Relaxed point defects in MnGeFe6 (Fm-3m)

Each is one defect in a periodic cell, named by the atoms that it adds and removes. Nearby atoms may have rearranged, and its site needn't be the most stable one. Unless it was free, the lattice is the bulk crystal's, which may come from another functional.

One Mn vacancy (Fe48Ge8Mn7, net moment 88.6 μB), relaxed in r2SCAN:
63
Lattice="7.2745 0 -7.2745 -7.2745 -7.2745 0 0 7.2745 -7.2745" pbc="T T T"
Fe -1.817 -1.817 -10.913
Fe 1.817 -1.817 -10.913
Ge 0 0 -10.918
Fe -1.817 1.817 -10.913
Fe 1.817 1.817 -10.913
Ge 3.637 3.637 -10.912
Fe -1.817 -3.638 -9.091
Fe 1.817 -3.638 -9.091
Fe -3.638 -1.817 -9.091
Fe 0 -1.819 -9.093
Fe 3.638 -1.817 -9.091
Fe -1.819 0 -9.093
Fe 1.819 0 -9.093
Fe -3.638 1.817 -9.091
Fe 0 1.819 -9.093
Fe 3.638 1.817 -9.091
Fe -1.817 3.638 -9.091
Fe 1.817 3.638 -9.091
Ge 0 -3.644 -7.274
Fe -1.819 -1.819 -7.274
Fe 1.819 -1.819 -7.274
Ge -3.644 0 -7.274
Mn 0 0 -7.274
Ge 3.644 0 -7.274
Fe -1.819 1.819 -7.274
Fe 1.819 1.819 -7.274
Fe 5.485 1.789 -7.274
Ge 0 3.644 -7.274
Mn 3.637 3.637 -7.274
Fe 1.789 5.485 -7.274
Fe 0 -5.485 -5.485
Fe -1.817 -3.638 -5.458
Fe 1.817 -3.638 -5.458
Fe -3.638 -1.817 -5.458
Fe 0 -1.819 -5.456
Fe 3.638 -1.817 -5.458
Fe -5.485 0 -5.485
Fe -1.819 0 -5.456
Fe 1.819 0 -5.456
Fe 5.485 0 -5.485
Fe -3.638 1.817 -5.458
Fe 0 1.819 -5.456
Fe 3.638 1.817 -5.458
Fe -1.817 3.638 -5.458
Fe 1.817 3.638 -5.458
Fe 0 5.485 -5.485
Ge -3.637 -3.637 -3.637
Mn 0 -3.637 -3.637
Fe -1.817 -1.817 -3.636
Fe 1.817 -1.817 -3.636
Mn -3.637 0 -3.637
Ge 0 0 -3.631
Mn 3.637 0 -3.637
Fe -1.817 1.817 -3.636
Fe 1.817 1.817 -3.636
Mn 0 3.637 -3.637
Fe 0 -1.789 -1.789
Fe -1.789 0 -1.789
Fe 1.789 0 -1.789
Fe 0 1.789 -1.789
Fe -5.485 -5.485 0
Mn -3.637 -3.637 0
Fe -1.789 -1.789 0

One Fe vacancy (Fe47Ge8Mn8, net moment 80.9 μB), relaxed in r2SCAN:
63
Lattice="7.2745 0 -7.2745 -7.2745 -7.2745 0 0 7.2745 -7.2745" pbc="T T T"
Fe 1.82 1.824 -14.537
Fe 5.466 5.463 -14.543
Fe 0 -1.805 -12.726
Fe 1.82 0.012 -12.725
Fe 1.82 3.625 -12.736
Fe 5.459 3.64 -12.728
Fe -1.815 -1.813 -10.912
Fe 1.815 -1.813 -10.912
Ge 0 0.032 -10.944
Fe 1.82 1.813 -10.923
Fe 5.459 1.821 -10.909
Ge 3.64 3.635 -10.914
Fe 0 -5.452 -9.079
Fe -1.815 -3.637 -9.087
Fe 1.815 -3.637 -9.087
Fe 0 -1.819 -9.093
Fe -1.815 0 -9.099
Fe 1.815 0 -9.099
Fe 5.466 0.006 -9.086
Fe 0 1.814 -9.107
Fe 3.637 1.819 -9.093
Fe -1.809 3.631 -9.1
Fe 1.809 3.631 -9.1
Fe 3.629 5.456 -9.093
Fe -1.82 -5.45 -7.263
Fe -5.466 -1.811 -7.268
Fe -1.815 -1.824 -7.274
Fe 1.815 -1.824 -7.274
Ge -3.635 0.003 -7.272
Mn 0 0 -7.275
Ge 3.635 0.003 -7.272
Fe -1.816 1.816 -7.277
Fe 1.816 1.816 -7.277
Mn -3.626 3.638 -7.275
Ge 0 3.636 -7.273
Mn 3.626 3.638 -7.275
Mn 0 -7.219 -7.219
Ge 0 -3.67 -7.242
Fe -1.82 -7.263 -5.45
Fe -5.459 -3.635 -5.454
Fe -1.82 -3.649 -5.462
Fe -3.637 -1.819 -5.456
Fe 0 -1.832 -5.46
Fe 3.637 -1.819 -5.456
Fe -1.816 -0.002 -5.458
Fe 1.816 -0.002 -5.458
Fe -3.632 1.819 -5.456
Fe 0 1.819 -5.456
Fe 3.632 1.819 -5.456
Mn 0 -3.693 -3.693
Fe -5.459 -5.454 -3.635
Fe -1.82 -5.462 -3.649
Ge -3.64 -3.64 -3.64
Fe -1.809 -1.826 -3.643
Fe 1.809 -1.826 -3.643
Mn -3.626 0 -3.637
Ge 0 0.001 -3.639
Mn 3.626 0 -3.637
Mn 0 3.638 -3.637
Fe -5.466 -7.268 -1.811
Fe -3.637 -5.456 -1.819
Fe -3.629 -1.819 -1.819
Fe 0 -1.819 -1.819

One Ge vacancy (Fe48Ge7Mn8, net moment 83.6 μB), relaxed in r2SCAN:
63
Lattice="7.2745 0 -7.2745 -7.2745 -7.2745 0 0 7.2745 -7.2745" pbc="T T T"
Mn 3.637 3.637 -14.536
Fe 3.637 1.849 -12.7
Fe 1.849 3.637 -12.7
Fe 5.425 3.637 -12.7
Fe 3.637 5.425 -12.7
Ge 0 0 -10.912
Mn 3.637 0.013 -10.912
Fe 1.849 1.849 -10.912
Fe 5.425 1.849 -10.912
Mn 0.013 3.637 -10.912
Mn 7.262 3.637 -10.912
Fe 1.849 5.425 -10.912
Fe 5.425 5.425 -10.912
Mn 3.637 7.262 -10.912
Fe 0 -1.82 -9.095
Fe -1.82 0 -9.095
Fe 1.82 0 -9.095
Fe 0 1.82 -9.095
Fe 3.637 1.849 -9.124
Fe 1.849 3.637 -9.124
Fe 5.425 3.637 -9.124
Fe 3.637 5.425 -9.124
Ge 0 -3.637 -7.274
Fe -1.82 -1.82 -7.274
Fe 1.82 -1.82 -7.275
Ge -3.637 0 -7.274
Mn 0 0 -7.274
Ge 3.637 0 -7.274
Fe -1.82 1.82 -7.275
Fe 1.82 1.82 -7.274
Fe 5.454 1.82 -7.274
Ge 0 3.637 -7.274
Mn 3.637 3.637 -7.287
Fe 1.82 5.454 -7.274
Fe 0 -5.454 -5.454
Fe -1.819 -3.637 -5.456
Fe -3.637 -1.819 -5.456
Fe 0 -1.82 -5.454
Fe -5.454 0 -5.454
Fe -1.82 0 -5.454
Fe 1.82 0 -5.454
Fe 5.454 0 -5.454
Fe 0 1.82 -5.454
Fe 3.637 1.819 -5.456
Fe 1.819 3.637 -5.456
Fe 0 5.454 -5.454
Fe -1.819 -5.456 -3.637
Ge -3.637 -3.637 -3.637
Fe -5.456 -1.819 -3.637
Fe -1.819 -1.819 -3.637
Ge 0 0 -3.637
Fe 1.819 1.819 -3.637
Fe -3.637 -5.456 -1.819
Fe -5.456 -3.637 -1.819
Fe -1.819 -3.637 -1.819
Fe -3.637 -1.819 -1.819
Fe 0 -1.82 -1.82
Fe -1.82 0 -1.82
Fe 1.82 0 -1.82
Fe 0 1.82 -1.82
Fe -5.454 -5.454 0
Fe -1.82 -1.82 0
Mn 0 0 0
